Relaxed structures from a DFT study of gaseous CHClBr2; name: dibromochloromethane

They can include metastable forms and fragments. An ion may have rearranged or come apart. Learned potentials proposed many of the starting structures.

The neutral form of CHClBr2 (2 Br, 1 C, 1 Cl and 1 H atoms, singlet), relaxed in ωB97X-D3(BJ):
5
pbc="F F F"
C -0.092 -0.089 -0.014
H -0.618 -1.03 -0.103
Cl -1.261 1.21 -0.134
Br 0.784 -0.081 1.693
Br 1.186 -0.009 -1.443

The cation of CHClBr2 (2 Br, 1 C, 1 Cl and 1 H atoms, charge +1, doublet), relaxed in ωB97X-D3(BJ):
5
pbc="F F F"
C -0.249 -0.007 0.056
H -1.165 0.029 -0.526
Cl -0.488 -0.14 1.727
Br 0.938 1.416 -0.523
Br 0.964 -1.299 -0.735

The anion of CHClBr2 (2 Br, 1 C, 1 Cl and 1 H atoms, charge -1, doublet), relaxed in ωB97X-D3(BJ):
5
pbc="F F F"
C -0.375 0.227 0.421
H 0.016 -0.276 -0.472
Cl -0.591 1.915 0.381
Br -0.021 -0.54 2.084
Br 0.97 -1.326 -2.413
